Relaxed surfaces of Ca2SrF6 (P-6)

Miller indices refer to the conventional cell with roughly a = 6.1 Å, c = 3.5 Å. A slab's termination, or an adsorbate's site, needn't be the most stable one. Unless it was free, the lattice is the bulk crystal's, which may come from another functional.

A (11-22) slab (14 Ca, 42 F and 7 Sr atoms), relaxed in r2SCAN+rVV10 with the first 24 atoms held:
63
Lattice="7.0611 0 0 0 10.6139 0 0 0 26.8895" pbc="T T F"
F 1.553 4.011 11.578
F 1.438 6.679 11.644
Ca 4.358 0 11.994
Sr 0.827 1.769 11.994
Ca 0.827 8.845 11.994
F 3.88 5.25 12.267
F 3.309 2.205 12.594
F 3.224 8.465 12.642
F 6.551 5.231 12.759
F 5.955 9.318 13.1
F 5.84 1.372 13.166
Ca 5.229 3.538 13.516
Ca 1.698 5.307 13.516
Sr 5.229 7.076 13.516
F 1.221 10.557 13.789
F 0.65 7.512 14.116
F 0.565 3.158 14.165
F 3.892 10.537 14.281
F 3.296 4.011 14.623
F 3.181 6.679 14.688
Ca 6.101 0 15.038
Sr 2.57 1.769 15.038
Ca 2.57 8.845 15.038
F 5.623 5.25 15.311
F 4.835 10.568 7.92
F 0.636 10.534 8.024
F 6.453 6.837 8.583
Sr 6.265 1.656 8.876
Ca 6.331 8.918 8.976
Ca 2.673 10.562 9.043
F 2.047 5.179 9.369
F 1.542 2.047 9.555
F 4.82 4.978 9.648
F 1.481 8.593 9.722
F 4.131 1.474 9.99
F 4.226 9.171 9.99
Sr 3.438 6.924 10.336
Ca 3.337 3.557 10.447
Ca 6.995 5.46 10.369
F 6.541 10.584 10.683
F 6.085 3.073 10.922
F 5.975 7.501 11.124
F 2.212 10.573 11.26
F 5.079 2.232 15.655
F 4.978 8.464 15.694
F 0.575 9.323 16.1
F 0.538 1.309 16.157
F 1.235 5.202 16.251
Ca 3.588 5.281 16.559
Ca 6.975 3.375 16.65
F 2.872 10.544 16.689
Sr 6.98 7.153 16.752
F 2.412 7.727 17.138
F 2.467 3.019 17.197
F 5.513 10.608 17.286
F 5.105 4.01 17.744
F 4.834 6.722 17.801
Ca 4.248 8.875 17.946
Ca 0.799 10.567 17.998
Sr 4.318 1.794 18.182
F 6.792 1.938 18.561
F 6.628 8.734 18.607
F 3.016 10.481 19.172

A (10-10) slab (6 Ca, 18 F and 3 Sr atoms), relaxed in r2SCAN+rVV10 with the first 11 atoms held:
27
Lattice="3.5082 0 0 0 6.1279 0 0 0 30.3683" pbc="T T F"
F 1.754 1.856 12.054
F 1.754 4.822 13.007
Ca 0 3.064 13.387
F 0 0.836 13.86
F 1.754 2.514 15.099
F 0 4.587 15.079
Ca 1.754 0 15.156
F 0 0.704 16.528
Sr 0 3.064 16.925
F 1.754 4.92 17.361
F 1.754 1.758 18.314
F 1.754 0.605 7.209
Ca 0 6.007 8.156
F 0 3.831 8.46
F 0 1.513 9.71
Ca 1.754 3.099 9.816
F 1.754 5.51 9.891
F 0 3.753 11.212
Sr 0 0.004 11.628
Ca 0 0.001 18.669
F 0 3.904 19.19
F 0 1.547 20.364
F 1.754 5.578 20.376
Ca 1.754 3.079 20.547
F 0 3.817 21.923
Sr 0 0.02 22.13
F 1.754 1.366 22.728

A (11-20) slab (8 Ca, 24 F and 4 Sr atoms), relaxed in r2SCAN+rVV10 with the first 15 atoms held:
36
Lattice="3.5082 0 0 0 10.6139 0 0 0 27.4213" pbc="T T F"
F 0 9.318 11.451
F 0 1.372 11.583
Ca 1.754 0 12.287
Ca 0 3.538 12.287
Sr 0 7.076 12.287
F 1.754 5.25 12.837
F 1.754 2.205 13.496
F 1.754 8.465 13.593
F 0 10.537 13.828
F 0 4.011 14.515
F 0 6.679 14.647
Sr 0 1.769 15.351
Ca 1.754 5.307 15.351
Ca 0 8.845 15.351
F 1.754 10.557 15.901
F 0 10.435 7.837
F 0 3.937 8.347
F 0 6.757 8.43
Ca 1.754 5.316 9.143
Sr 0 1.703 9.218
Ca 0 8.841 9.267
F 1.754 10.587 9.87
F 1.754 7.546 10.396
F 1.754 3.12 10.49
F 0 5.244 10.734
F 1.754 3.12 16.592
F 1.754 7.553 16.553
F 0 5.243 16.931
F 0 9.372 17.577
F 0 1.299 17.728
Ca 1.754 0.002 18.289
Ca 0 3.507 18.459
Sr 0 7.111 18.502
F 1.754 5.29 19.044
F 1.754 2.364 19.363
F 1.754 8.558 19.431

A (20-21) slab (20 Ca, 60 F and 10 Sr atoms), relaxed in r2SCAN+rVV10 with the first 28 atoms held:
90
Lattice="9.3157 0 0 -4.031 11.574 0 0 0 25.9815" pbc="T T F"
F 4.229 3.334 11.338
Sr 5.911 5.303 11.288
F 2.213 9.121 11.338
Sr 3.896 11.09 11.288
F 1.804 2.242 11.933
F -0.212 8.029 11.933
F 8.389 1.643 12.694
Ca 5.911 2.059 12.699
F 6.374 7.43 12.694
Ca 3.896 7.846 12.699
F 3.796 0.74 13.007
F 1.78 6.527 13.007
F 0.24 4.074 13.088
Ca 2.575 4.141 13.052
F 4.359 5.648 13.076
F -1.775 9.861 13.088
Ca 0.559 9.928 13.052
F 2.344 11.435 13.076
Sr 1.254 0.437 13.404
Sr -0.762 6.224 13.404
F 6.871 4.255 13.454
F 4.855 10.042 13.454
F 4.446 3.162 14.049
F 2.431 8.949 14.049
F 1.716 2.563 14.811
Ca -0.762 2.979 14.815
F -0.3 8.35 14.811
Ca -2.777 8.766 14.815
F 6.198 0.569 7.666
F -1.094 3.81 8.635
F 1.084 5.704 8.625
F -2.972 9.511 8.615
Ca 0.768 0.143 8.723
Ca -1.124 5.983 8.729
F 2.374 8.182 8.663
F -1.054 11.465 8.658
F 4.24 2.301 8.814
Ca 6.456 2.354 8.914
F 5.537 4.692 8.883
Sr 1.212 10.353 8.884
F 3.9 10.415 8.979
Sr 3.092 4.297 9.13
Ca 4.537 8.266 9.05
F 1.588 2.298 9.31
F -0.33 8.077 9.273
F 8.451 1.333 9.738
F 6.456 7.093 9.665
F 3.723 6.577 10.487
Ca 1.363 7.07 10.537
F 5.739 0.775 10.574
Ca 3.336 1.161 10.574
Ca -1.959 9.022 10.825
Ca -0.046 3.203 10.87
F -0.897 5.559 10.916
F -0.196 10.499 10.918
F -2.882 11.329 10.915
F 6.949 3.173 10.999
F 1.72 4.76 10.981
F 5.011 8.953 11.055
F 2.857 5.032 15.124
F 6.914 6.512 15.102
F 8.988 0.78 15.204
F 6.478 1.659 15.183
Ca 5.176 5.004 15.197
F 4.446 7.405 15.212
F 0.85 10.725 15.224
Ca 3.18 10.799 15.285
Sr 3.89 1.338 15.538
Sr 1.824 7.223 15.603
F -1.819 11.03 15.563
F 0.199 5.294 15.681
F 7.084 4.144 16.245
F 5.083 9.893 16.257
F 4.44 3.416 16.782
Ca 2.029 3.922 16.843
F 2.514 9.157 16.889
F -2.286 8.321 16.983
F -0.123 2.861 17.117
Ca -1.438 6.232 17.052
Ca -0.22 9.839 17.1
Ca 0.734 0.304 17.2
F 2.351 1.826 17.388
F 4.947 0.402 17.509
F 2.821 6.069 17.534
F 0.234 7.62 17.51
Sr 6.536 2.204 17.574
Sr 4.548 7.947 17.596
F 7.889 0.324 17.736
F 5.852 5.992 17.853
F -1.859 10.639 18.334

A (21-30) slab (12 Ca, 36 F and 6 Sr atoms), relaxed in r2SCAN+rVV10 with the first 24 atoms held:
54
Lattice="3.5082 0 0 0 16.213 0 0 0 28.0985" pbc="T T F"
F 0 2.36 11.712
Sr 0 0 12.109
F 0 4.955 12.346
F 0 8.898 12.27
F 1.754 14.316 12.304
F 1.754 11.202 12.375
Ca 1.754 3.474 12.778
Ca 0 6.948 13.447
F 1.754 1.117 13.654
F 0 12.782 13.718
Sr 0 10.423 14.115
F 0 3.108 14.276
F 1.754 8.526 14.31
F 1.754 5.412 14.381
F 0 15.378 14.352
Ca 1.754 13.897 14.784
Ca 0 1.158 15.452
F 0 6.992 15.723
F 1.754 11.54 15.66
Sr 0 4.632 16.121
F 1.754 2.736 16.316
F 0 13.531 16.282
F 0 9.587 16.358
F 1.754 15.834 16.387
F 0 13.999 7.624
F 1.754 10.232 8.07
F 0 0.487 8.247
Sr 0 11.69 8.199
F 0 4.155 8.351
Ca 1.754 15.176 8.714
Ca 0 2.341 9.481
F 0 8.04 9.658
F 1.754 12.779 9.691
Sr 0 5.722 10.081
F 0 14.757 10.23
F 1.754 0.834 10.338
F 0 10.741 10.347
F 1.754 3.887 10.389
Ca 1.754 9.203 10.679
Ca 0 12.743 11.462
F 1.754 6.852 11.578
Ca 1.754 8.256 16.913
Ca 0 11.535 17.483
F 0 1.196 17.684
F 1.754 5.45 17.68
F 1.754 10.356 18.215
Sr 0 14.985 18.196
F 0 7.666 18.348
F 1.754 13.245 18.415
Ca 1.754 2.145 18.618
F 0 3.551 18.832
F 1.754 0.055 19.398
Ca 0 5.786 19.427
F 1.754 5.511 20.607

A (12-30) slab (12 Ca, 36 F and 6 Sr atoms), relaxed in r2SCAN+rVV10 with the first 22 atoms held:
54
Lattice="3.5082 0 0 0 16.213 0 0 0 28.0684" pbc="T T F"
Ca 0 10.423 11.994
F 0 5.518 12.086
F 0 1.374 12.184
F 1.754 12.208 12.21
F 1.754 15.508 12.345
Ca 1.754 6.948 12.662
Sr 0 3.474 13.331
F 1.754 9.342 13.432
F 0 13.953 13.718
Ca 0 0 14
F 0 11.308 14.092
F 1.754 1.786 14.216
F 0 7.165 14.19
F 1.754 5.085 14.351
Ca 1.754 12.739 14.668
Sr 0 9.265 15.337
F 1.754 15.133 15.438
F 0 3.531 15.723
Ca 0 5.79 16.005
F 0 0.886 16.098
F 1.754 7.576 16.222
F 0 12.955 16.195
F 1.754 15.766 7.297
F 0 12.643 7.597
Ca 0 14.808 8.015
F 0 9.966 8.059
F 0 5.915 8.314
Ca 1.754 11.46 8.609
Sr 0 8.004 9.34
F 1.754 13.843 9.497
F 0 2.464 9.628
Ca 0 4.652 10.029
F 0 15.989 9.979
F 0 11.742 10.168
F 1.754 6.429 10.3
F 1.754 9.624 10.312
Ca 1.754 1.241 10.613
Sr 0 13.893 11.324
F 1.754 3.572 11.399
F 0 8.159 11.732
F 1.754 10.808 16.322
Ca 1.754 2.171 16.776
Sr 0 15.069 17.402
F 1.754 5.206 17.53
F 0 9.293 17.687
Ca 0 11.617 18.033
F 1.754 0.238 18.129
F 0 2.724 18.212
F 1.754 13.246 18.287
Ca 1.754 8.369 18.62
F 0 7.074 19.101
F 1.754 10.562 19.19
Sr 0 4.66 19.482
F 1.754 4.834 20.87

A (11-22) slab (14 Ca, 42 F and 7 Sr atoms), relaxed in r2SCAN+rVV10 with the first 24 atoms held:
63
Lattice="7.0611 0 0 0 10.6139 0 0 0 26.9553" pbc="T T F"
F 1.553 4.011 11.578
F 1.438 6.679 11.644
Ca 4.358 0 11.994
Sr 0.827 1.769 11.994
Ca 0.827 8.845 11.994
F 3.88 5.25 12.267
F 3.309 2.205 12.594
F 3.224 8.465 12.642
F 6.551 5.231 12.759
F 5.955 9.318 13.1
F 5.84 1.372 13.166
Ca 5.229 3.538 13.516
Ca 1.698 5.307 13.516
Sr 5.229 7.076 13.516
F 1.221 10.557 13.789
F 0.65 7.512 14.116
F 0.565 3.158 14.165
F 3.892 10.537 14.281
F 3.296 4.011 14.623
F 3.181 6.679 14.688
Ca 6.101 0 15.038
Sr 2.57 1.769 15.038
Ca 2.57 8.845 15.038
F 5.623 5.25 15.311
F 4.869 10.573 7.915
F 0.653 0.001 8.022
F 6.799 4.053 8.429
Sr 6.332 1.881 8.785
Ca 2.69 0.07 9.035
Ca 6.304 9.175 9.045
F 2.152 5.275 9.414
F 1.592 2.039 9.649
F 1.426 8.611 9.637
F 4.84 5.304 9.744
F 4.175 1.546 9.954
F 4.211 9.259 10.006
Ca 7.054 5.186 10.34
Sr 3.385 7.037 10.395
Ca 3.438 3.659 10.463
F 6.545 0.017 10.719
F 6.099 7.594 10.804
F 5.956 3.145 11.094
F 2.213 10.545 11.261
F 5.078 2.226 15.67
F 4.981 8.453 15.681
F 0.574 9.318 16.098
F 0.54 1.305 16.159
F 1.236 5.201 16.259
Ca 6.976 3.371 16.648
Ca 3.589 5.272 16.56
F 2.874 10.539 16.688
Sr 6.98 7.149 16.757
F 2.411 7.73 17.138
F 2.471 3.019 17.198
F 5.514 10.599 17.285
F 5.111 4.009 17.748
F 4.832 6.721 17.8
Ca 4.246 8.872 17.947
Ca 0.802 10.561 17.998
Sr 4.323 1.791 18.18
F 6.794 1.93 18.561
F 6.629 8.729 18.609
F 3.016 10.476 19.171

A (10-11) slab (16 Ca, 48 F and 8 Sr atoms), relaxed in r2SCAN+rVV10 with the first 28 atoms held:
72
Lattice="7.0611 0 0 1.743 11.042 0 0 0 27.1063" pbc="T T F"
F 2.149 1.817 11.425
F 6.551 7.338 11.425
Sr 0.827 3.799 11.644
Sr 5.229 9.32 11.644
Ca 4.358 2.099 12.132
F 3.309 4.384 12.101
Ca 1.698 7.62 12.132
F 7.711 9.905 12.101
Ca 0.827 0.398 12.62
Ca 5.229 5.919 12.62
F 5.84 3.741 12.881
F 3.181 9.262 12.881
F 3.224 0.212 13.348
F 7.626 5.733 13.348
F 5.955 1.158 13.553
F 3.296 6.679 13.553
F 1.221 2.539 13.874
F 5.623 8.06 13.874
F 3.892 2.656 14.352
F 8.294 8.177 14.352
Sr 2.57 4.639 14.571
Sr 6.972 10.16 14.571
F 5.052 5.224 15.027
F 2.393 10.745 15.027
Ca 6.101 2.938 15.059
Ca 3.441 8.459 15.059
Ca 2.57 1.238 15.546
Ca 6.972 6.759 15.546
F 4.105 10.381 7.695
F 2.05 6.444 8.195
F 4.86 0.953 8.252
F 4.98 6.217 8.332
F 0.464 1.04 8.552
Sr 3.64 8.342 8.582
Sr 6.166 2.904 8.721
Ca 2.656 1.013 9.125
F 1.357 3.692 9.215
Ca 7.04 6.795 9.294
F 5.942 8.847 9.305
Ca 3.315 5.148 9.646
F 3.983 3.018 9.691
Ca 7.862 10.689 9.683
F 1.483 8.526 9.762
F 5.951 4.864 10.385
F 3.25 10.403 10.461
F 4.204 0.316 10.687
F 1.516 5.895 10.729
F 6.459 1.753 10.937
F 3.886 7.17 10.875
F 7.59 4.545 15.754
F 4.941 10.107 15.884
F 5.024 1.079 16.247
F 2.353 6.534 16.297
F 0.597 2.005 16.429
F 5.035 7.519 16.448
F 7.387 8.851 16.752
F 2.936 3.343 16.899
F 5.552 3.592 17.299
F 2.967 9.077 17.436
Sr 0.007 0.018 17.641
Sr 4.337 5.587 17.602
F 6.884 5.99 17.784
F 2.43 0.811 17.914
Ca 0.735 3.775 17.88
Ca 5.395 9.078 18.096
Ca 4.39 1.905 18.246
Ca 1.665 7.38 18.432
F 6.63 10.904 18.71
F 2.245 5.149 18.847
F 6.626 2.062 18.993
F 3.958 7.418 19.06
F 7.076 8.323 19.399
